Relaxed structures: P21/m TaS3(10-2) on P63/mmc PtSb(10-10)

2 cells of TaS3(10-2) on 6 of PtSb(10-10), with [010] along [1-21-3]; the film is strained by +4.6% and −3.1% in the plane and −0.2% along its normal. The learned potential PET-MAD placed the film on the substrate, for up to three pairs of terminations. DFT then relaxed up to 6 Å on each side of the interface, with the rest of the substrate held and the rest of the film rigid, and the same atoms of each slab alone.

The interface (48 Pt, 72 S, 48 Sb and 24 Ta atoms), relaxed in r2SCAN+rVV10:
192
Lattice="4.16 5.5203 0 -16.6398 11.0406 0 0 0 43.2" pbc="T T F"
Sb 0 1.378 7.521
Sb -8.32 6.899 7.521
Sb -4.16 6.899 7.521
Sb 0 6.899 7.521
Sb -12.48 12.419 7.521
Sb -8.32 12.419 7.521
Pt -2.082 2.747 8.733
Pt -6.246 5.526 8.735
Pt -2.086 5.526 8.735
Pt 2.074 5.526 8.735
Pt -10.402 8.267 8.733
Pt -6.242 8.267 8.733
Pt -2.082 8.267 8.733
Pt -14.566 11.046 8.735
Pt -10.406 11.046 8.735
Pt -6.246 11.046 8.735
Pt -14.562 13.787 8.733
Pt -10.402 13.787 8.733
Sb -4.161 4.137 9.777
Sb -0.001 4.137 9.777
Sb -12.481 9.657 9.777
Sb -8.321 9.657 9.777
Sb -4.161 9.657 9.777
Sb -12.481 15.178 9.777
Sb -6.24 6.899 11.06
Sb -2.08 6.899 11.06
Sb 2.08 6.899 11.06
Sb -14.56 12.419 11.06
Sb -10.4 12.419 11.06
Sb -6.24 12.419 11.06
Pt -4.16 2.765 12.224
Pt 0 2.765 12.224
Pt -4.161 5.516 12.221
Pt -0.001 5.516 12.221
Pt 4.159 5.516 12.221
Pt -12.48 8.285 12.224
Pt -8.32 8.285 12.224
Pt -4.16 8.285 12.224
Pt -12.481 11.036 12.221
Pt -8.321 11.036 12.221
Pt -4.161 11.036 12.221
Pt -12.48 13.805 12.224
Sb -6.24 4.14 13.41
Sb -2.08 4.14 13.41
Sb 2.08 4.14 13.41
Sb -14.56 9.661 13.41
Sb -10.4 9.661 13.41
Sb -6.24 9.661 13.41
Sb 0 1.38 14.611
Sb -8.32 6.9 14.611
Sb -4.16 6.9 14.611
Sb 0 6.9 14.611
Sb -12.48 12.421 14.611
Sb -8.32 12.421 14.611
Pt -2.074 2.772 15.818
Pt 2.042 2.769 15.778
Pt -6.241 5.522 15.788
Pt -2.099 5.529 15.785
Pt 2.079 5.542 15.781
Pt -10.374 8.259 15.761
Pt -6.221 8.274 15.789
Pt -2.067 8.282 15.795
Pt -14.56 11.048 15.794
Pt -10.371 11.036 15.772
Pt -6.238 11.028 15.785
Pt -10.408 13.797 15.764
Sb -12.454 9.642 16.872
Sb -12.507 15.16 16.922
Sb -4.158 4.142 16.992
Sb -0.008 4.171 16.981
Sb -8.309 9.649 16.956
Sb -4.151 9.657 16.963
Sb -10.337 6.872 18.227
Sb -10.357 12.369 18.196
Sb -14.603 12.481 18.242
Sb -2.112 1.424 18.262
Sb -6.217 6.904 18.254
Sb -2.081 6.978 18.253
Pt 4.083 5.523 19.189
Pt -12.337 8.256 19.186
Pt -12.464 11.04 19.153
Pt -0.002 2.819 19.337
Pt -4.171 5.548 19.294
Pt -0.062 5.581 19.287
Pt -8.251 8.291 19.274
Pt -4.142 8.317 19.305
Pt -8.294 11.023 19.275
Pt -4.171 11.038 19.288
Pt -12.5 13.815 19.259
Pt -4.127 2.811 19.408
Sb -14.477 9.607 20.107
Sb -6.255 4.191 20.485
Sb 1.997 4.288 20.504
Sb -10.349 9.639 20.466
Sb -6.234 9.675 20.55
Sb -2.083 4.229 20.577
S -12.765 13.226 22.138
S -15.084 10.646 22.317
S -11.061 11.989 22.931
S -2.399 6.848 22.963
S -1.877 2.032 23.106
S -4.61 4.084 23.147
S -13.002 9.123 23.121
S 0.245 4.849 23.198
Ta -2.148 4.431 23.673
Ta 0.006 7.185 23.796
S 1.185 2.032 23.865
S 3.231 4.755 23.891
Ta -13.372 11.556 23.901
Ta -11.326 14.305 23.912
S -11.358 7.982 23.975
S -9.228 10.703 24.026
S -2.158 6.588 25.02
S -4.077 3.791 25.165
S -9.382 6.632 25.29
S -7.235 9.347 25.344
Ta -0.577 1.142 25.495
Ta 1.498 3.909 25.517
S -15.034 10.619 25.595
S -12.959 13.371 25.593
S -6.123 6.437 25.745
S -4.048 9.218 25.741
S -11.947 10.53 25.731
S -9.885 13.266 25.729
S -1.018 3.621 25.774
Ta -9.767 9.057 25.783
Ta -7.729 11.757 25.782
S 1.049 6.385 25.898
S 0.905 2.188 27.213
S 3.006 4.949 27.221
Ta -7.97 5.685 27.292
Ta -5.868 8.431 27.304
S -11.484 8.113 27.412
Ta -13.589 9.566 27.392
S -9.395 10.874 27.446
Ta -11.506 12.328 27.404
S -3.36 8.751 27.647
S -5.457 5.976 27.659
S -8.28 8.073 27.922
S -6.206 10.826 27.924
S -13.805 11.831 28.421
S -11.725 14.591 28.421
S -4.007 3.15 28.705
S -1.927 5.91 28.705
S -12.173 10.681 29.141
S -10.093 13.441 29.141
S -2.374 2.005 29.426
S -0.294 4.765 29.426
S -7.927 5.727 29.914
S -5.847 8.488 29.914
S -10.748 7.807 30.164
S -8.668 10.567 30.164
Ta -2.573 4.261 30.484
S -4.679 5.7 30.472
Ta -0.493 7.021 30.484
Ta -8.249 8.117 30.514
S -2.599 8.46 30.472
Ta -6.169 10.877 30.514
S -0.407 0.644 30.64
S 1.673 3.404 30.64
S -15.037 10.24 31.866
S -12.957 13 31.866
Ta -6.41 4.791 32.135
S -10.071 7.316 32.064
Ta -4.33 7.551 32.135
S -7.991 10.076 32.064
S -4.161 3.285 32.176
S -2.081 6.045 32.176
Ta 1.167 1.649 32.318
S -1.043 3.197 32.252
Ta 3.247 4.41 32.318
S 1.037 5.957 32.252
S -6.875 7.217 32.471
S -4.795 9.978 32.471
S -11.809 10.056 32.556
S -9.729 12.816 32.556
S -4.856 5.85 33.806
S -2.777 8.61 33.806
Ta -2.63 2.227 33.94
Ta -0.55 4.987 33.94
Ta -13.898 9.428 33.879
Ta -11.818 12.188 33.879
S -0.565 0.757 33.982
S 1.515 3.517 33.982
S -11.468 9.758 34.562
S -14.116 11.741 34.587
S -9.388 12.518 34.562
S -12.036 14.501 34.587
S -2.805 4.498 35.025
S -0.725 7.258 35.025
S -1.186 3.329 35.718
S 0.894 6.089 35.718

The strained slab of P21/m TaS3(10-2) alone (72 S and 24 Ta atoms), relaxed in r2SCAN+rVV10:
96
Lattice="4.16 5.5203 0 -16.6398 11.0406 0 0 0 26.88" pbc="T T F"
S -14.909 10.51 6.654
S -12.831 13.272 6.659
S -1.872 6.406 6.763
S -13.264 9.302 7.391
S -11.187 12.064 7.392
S -4.614 4.153 7.638
S -2.021 2.208 7.907
S 0.24 4.83 8.029
S 1.12 2.047 8.37
Ta -2.186 4.663 8.412
S 3.207 4.82 8.366
Ta -0.28 7.193 8.405
Ta -13.467 11.598 8.405
Ta -11.383 14.365 8.405
S -11.296 7.955 8.566
S -9.218 10.714 8.568
S -4.295 3.876 9.669
S -2.031 6.523 9.944
S -9.275 6.585 9.881
S -7.191 9.352 9.882
Ta -0.61 1.17 10.029
Ta 1.494 3.912 10.091
S -15.059 10.633 10.106
S -12.973 13.39 10.109
S -11.97 10.529 10.206
S -9.89 13.291 10.206
S -6.097 6.467 10.292
Ta -9.738 9.018 10.256
S -3.992 9.2 10.286
Ta -7.661 11.78 10.254
S -1.007 3.631 10.462
S 1.056 6.372 10.459
S 0.919 2.155 11.769
S 3.029 4.956 11.766
Ta -7.91 5.664 11.831
Ta -5.82 8.439 11.832
S -11.467 8.115 11.92
Ta -13.578 9.567 11.899
S -9.387 10.874 11.919
Ta -11.497 12.326 11.899
S -5.414 5.992 12.207
S -3.327 8.745 12.214
S -8.239 8.066 12.445
S -6.164 10.831 12.447
S -13.783 11.826 12.93
S -11.703 14.587 12.93
S -3.985 3.145 13.214
S -1.905 5.905 13.214
S -12.151 10.677 13.65
S -10.071 13.437 13.65
S -2.353 2 13.934
S -0.273 4.761 13.934
S -7.905 5.723 14.423
S -5.825 8.483 14.423
S -10.726 7.802 14.673
S -8.646 10.562 14.673
Ta -2.551 4.257 14.993
S -4.657 5.696 14.982
Ta -0.471 7.017 14.993
Ta -8.227 8.112 15.023
S -2.577 8.456 14.982
Ta -6.147 10.873 15.023
S -0.385 0.64 15.149
S 1.695 3.4 15.149
S -15.016 10.235 16.375
S -12.936 12.995 16.375
Ta -6.388 4.787 16.644
S -10.049 7.312 16.573
Ta -4.308 7.547 16.644
S -7.969 10.072 16.573
S -4.139 3.28 16.685
S -2.059 6.04 16.685
Ta 1.189 1.645 16.827
S -1.021 3.193 16.761
Ta 3.269 4.405 16.827
S 1.059 5.953 16.761
S -6.853 7.213 16.98
S -4.773 9.973 16.98
S -11.788 10.051 17.064
S -9.708 12.812 17.064
S -4.835 5.846 18.315
S -2.755 8.606 18.315
Ta -2.608 2.222 18.449
Ta -0.528 4.982 18.449
Ta -13.876 9.424 18.388
Ta -11.796 12.184 18.388
S -0.543 0.753 18.491
S 1.537 3.513 18.491
S -11.446 9.753 19.07
S -14.094 11.737 19.096
S -9.366 12.514 19.07
S -12.014 14.497 19.096
S -2.783 4.493 19.534
S -0.703 7.254 19.534
S -1.164 3.325 20.227
S 0.916 6.085 20.227

The interface (48 Pt, 72 S, 48 Sb and 24 Ta atoms), relaxed in r2SCAN+rVV10:
192
Lattice="4.16 5.5203 0 -16.6398 11.0406 0 0 0 44.8" pbc="T T F"
Sb 0 1.378 6.887
Sb -8.32 6.899 6.887
Sb -4.16 6.899 6.887
Sb 0 6.899 6.887
Sb -12.48 12.419 6.887
Sb -8.32 12.419 6.887
Pt -2.082 2.747 8.1
Pt -6.246 5.526 8.102
Pt -2.086 5.526 8.102
Pt 2.074 5.526 8.102
Pt -10.402 8.267 8.1
Pt -6.242 8.267 8.1
Pt -2.082 8.267 8.1
Pt -14.566 11.046 8.102
Pt -10.406 11.046 8.102
Pt -6.246 11.046 8.102
Pt -14.562 13.787 8.1
Pt -10.402 13.787 8.1
Sb -4.161 4.137 9.143
Sb -0.001 4.137 9.143
Sb -12.481 9.657 9.143
Sb -8.321 9.657 9.143
Sb -4.161 9.657 9.143
Sb -12.481 15.178 9.143
Sb -6.24 6.899 10.427
Sb -2.08 6.899 10.427
Sb 2.08 6.899 10.427
Sb -14.56 12.419 10.427
Sb -10.4 12.419 10.427
Sb -6.24 12.419 10.427
Pt -4.16 2.765 11.591
Pt 0 2.765 11.591
Pt -4.161 5.516 11.587
Pt -0.001 5.516 11.587
Pt 4.159 5.516 11.587
Pt -12.48 8.285 11.591
Pt -8.32 8.285 11.591
Pt -4.16 8.285 11.591
Pt -12.481 11.036 11.587
Pt -8.321 11.036 11.587
Pt -4.161 11.036 11.587
Pt -12.48 13.805 11.591
Sb -6.24 4.14 12.776
Sb -2.08 4.14 12.776
Sb 2.08 4.14 12.776
Sb -14.56 9.661 12.776
Sb -10.4 9.661 12.776
Sb -6.24 9.661 12.776
Sb 0 1.38 13.977
Sb -8.32 6.9 13.977
Sb -4.16 6.9 13.977
Sb 0 6.9 13.977
Sb -12.48 12.421 13.977
Sb -8.32 12.421 13.977
Pt 2.072 2.759 15.13
Pt -6.25 5.534 15.138
Pt -2.074 5.527 15.14
Pt -6.251 8.295 15.14
Pt -10.39 11.027 15.137
Pt -10.388 13.783 15.141
Pt -2.097 2.76 15.165
Pt 2.079 5.53 15.187
Pt -10.393 8.274 15.157
Pt -2.074 8.284 15.173
Pt -14.548 11.04 15.16
Pt -6.245 11.052 15.162
Sb -0.009 4.117 16.345
Sb -4.167 4.158 16.326
Sb -12.476 9.658 16.322
Sb -8.322 9.666 16.334
Sb -4.163 9.676 16.325
Sb -12.468 15.164 16.276
Sb -2.108 1.409 17.647
Sb -10.405 6.907 17.637
Sb -6.306 6.974 17.594
Sb -2.103 6.965 17.615
Sb -14.534 12.393 17.587
Sb -10.335 12.368 17.592
Pt -0.125 5.519 18.608
Pt 4.125 5.509 18.563
Pt -4.343 5.555 18.604
Pt -12.452 8.302 18.639
Pt -12.466 11.037 18.639
Pt -4.194 11.04 18.646
Pt -12.315 13.785 18.567
Pt -4.108 2.828 18.677
Pt 0.07 2.779 18.663
Pt -8.341 8.313 18.667
Pt -4.157 8.305 18.653
Pt -8.308 11.027 18.674
Sb 2.193 4.058 19.714
Sb -14.557 9.717 19.839
Sb -2.233 4.433 19.935
Sb -2.11 9.647 19.895
Sb -10.415 9.677 19.898
Sb -6.231 9.655 19.885
S -0.718 2.732 21.436
S 1.034 5.481 21.565
S -2.303 5.884 22.639
S -15.501 12.201 22.72
S -13.374 15.075 22.73
S -3.498 2.559 22.902
Ta -1.389 0.982 23.147
S -12.342 12.068 23.125
S -10.107 14.717 23.113
Ta 0.795 3.611 23.186
Ta -1.065 6.929 24.427
Ta -2.91 4.495 24.462
S -1.022 2.898 24.731
S -5.489 4.007 24.728
S 1.013 5.594 24.736
Ta -14.201 11.202 24.662
Ta -12.01 14.112 24.652
S -11.696 11.617 25.035
S -9.538 14.313 25.087
S -14.438 13.654 25.265
S -12.445 16.483 25.296
S -3.243 6.662 25.759
S -10.308 8.711 26.063
S -8.226 11.467 26.062
S -4.31 3.107 26.166
S -1.687 5.506 26.369
S -8.643 7.532 26.819
S -6.567 10.292 26.822
S -14.203 11.298 27.268
S -12.103 14.081 27.259
S -0.384 2.377 27.492
S 1.68 5.123 27.486
Ta -8.863 9.821 27.828
S -10.977 11.273 27.835
Ta -6.78 12.581 27.827
S -8.89 14.027 27.846
S -6.625 6.245 27.942
Ta -14.529 13.693 27.863
Ta -12.469 16.458 27.881
S -4.556 9.021 27.958
S -4.599 4.901 29.293
S -2.519 7.661 29.293
S 0.23 1.843 29.412
S 2.31 4.603 29.412
S -10.462 8.863 29.538
Ta -12.713 10.365 29.5
S -8.382 11.623 29.538
Ta -10.633 13.125 29.5
Ta -5.068 7.316 29.643
S -7.322 8.817 29.602
Ta -2.988 10.076 29.643
S -5.241 11.577 29.602
S -1.379 4.791 29.73
S 0.701 7.551 29.73
S -13.185 12.776 29.848
S -11.105 15.537 29.848
S -11.156 11.415 31.174
S -9.076 14.175 31.174
Ta -3.251 3.986 31.266
S -6.799 6.402 31.307
Ta -1.171 6.747 31.266
Ta -8.9 7.846 31.295
S -4.719 9.162 31.307
Ta -6.82 10.606 31.295
S -0.755 4.278 31.632
S 1.325 7.038 31.632
S -3.58 6.367 31.868
S -1.5 9.127 31.868
S -9.087 10.115 32.38
S -7.008 12.875 32.38
S 0.725 1.036 32.786
S 2.805 3.796 32.786
S -7.453 8.963 33.078
S -5.373 11.723 33.078
S -14.451 10.979 33.724
S -12.371 13.739 33.724
S -3.228 3.948 33.828
S -1.148 6.708 33.828
S -6.023 6.039 34.16
S -3.943 8.799 34.16
S -0.046 3.757 34.517
Ta -3.518 6.327 34.478
S 2.034 6.517 34.517
Ta -1.438 9.087 34.478
Ta -14.724 13.34 34.651
Ta -12.644 16.1 34.651
S -5.341 5.55 36.047
S -3.261 8.31 36.047
S 0.57 1.142 36.324
Ta -1.692 2.831 36.25
S 2.65 3.902 36.324
Ta 0.388 5.591 36.25
S -2.151 5.326 36.44
S -0.071 8.086 36.44
S -0.177 3.853 37.868
S 1.903 6.613 37.868

The strained slab of P21/m TaS3(10-2) alone (72 S and 24 Ta atoms), relaxed in r2SCAN+rVV10:
96
Lattice="4.16 5.5203 0 -16.6398 11.0406 0 0 0 30.24" pbc="T T F"
S -0.855 2.806 6.959
S 1.127 5.428 6.955
S -15.502 12.231 8.187
S -13.386 15.041 8.186
S -2.205 5.847 8.351
Ta -1.411 0.969 8.511
S -3.589 2.572 8.452
Ta 0.775 3.652 8.528
S -12.336 12.056 8.61
S -10.221 14.79 8.61
Ta -0.996 6.991 10.049
Ta -2.969 4.37 10.054
Ta -14.185 11.277 10.147
Ta -12.084 14.066 10.146
S -1.029 2.853 10.19
S 1.031 5.589 10.193
S -5.482 3.978 10.485
S -11.69 11.606 10.537
S -9.594 14.355 10.551
S -14.49 13.689 10.761
S -12.438 16.469 10.767
S -3.222 6.593 11.367
S -10.315 8.72 11.545
S -8.236 11.481 11.545
S -4.262 3.055 11.88
S -1.636 5.421 11.889
S -8.654 7.544 12.301
S -6.576 10.306 12.302
S -14.21 11.319 12.747
S -12.128 14.082 12.747
S -0.399 2.373 12.962
S 1.68 5.131 12.961
Ta -8.872 9.833 13.311
S -10.983 11.281 13.318
Ta -6.791 12.594 13.311
S -8.902 14.04 13.321
S -6.631 6.256 13.425
S -4.558 9.029 13.435
Ta -14.552 13.705 13.353
Ta -12.473 16.465 13.356
S -4.609 4.913 14.776
S -2.529 7.673 14.776
S 0.22 1.855 14.894
S 2.3 4.616 14.894
S -10.471 8.875 15.02
Ta -12.723 10.377 14.982
S -8.391 11.636 15.02
Ta -10.643 13.137 14.982
Ta -5.077 7.328 15.126
S -7.331 8.829 15.085
Ta -2.998 10.088 15.126
S -5.251 11.589 15.085
S -1.388 4.803 15.212
S 0.692 7.564 15.212
S -13.194 12.789 15.33
S -11.114 15.549 15.33
Ta -3.26 3.998 16.749
Ta -1.18 6.759 16.749
S -11.165 11.427 16.656
S -9.085 14.187 16.656
S -6.808 6.414 16.789
Ta -8.909 7.858 16.778
S -4.728 9.175 16.789
Ta -6.829 10.618 16.778
S -0.764 4.29 17.114
S 1.316 7.05 17.114
S -3.589 6.379 17.35
S -1.51 9.139 17.35
S -9.097 10.127 17.862
S -7.017 12.887 17.862
S 0.715 1.048 18.268
S 2.795 3.808 18.268
S -7.462 8.975 18.561
S -5.382 11.735 18.561
S -14.461 10.991 19.207
S -12.381 13.751 19.207
S -3.238 3.96 19.311
S -1.158 6.72 19.311
S -6.032 6.051 19.643
S -3.952 8.811 19.643
S -0.056 3.769 20
Ta -3.527 6.339 19.961
S 2.024 6.529 20
Ta -1.447 9.1 19.961
Ta -14.733 13.352 20.133
Ta -12.653 16.112 20.133
S -5.35 5.562 21.529
S -3.27 8.322 21.529
Ta -1.701 2.844 21.733
Ta 0.379 5.604 21.733
S 0.561 1.154 21.807
S 2.64 3.914 21.807
S -2.16 5.338 21.923
S -0.081 8.098 21.923
S -0.187 3.865 23.351
S 1.893 6.625 23.351
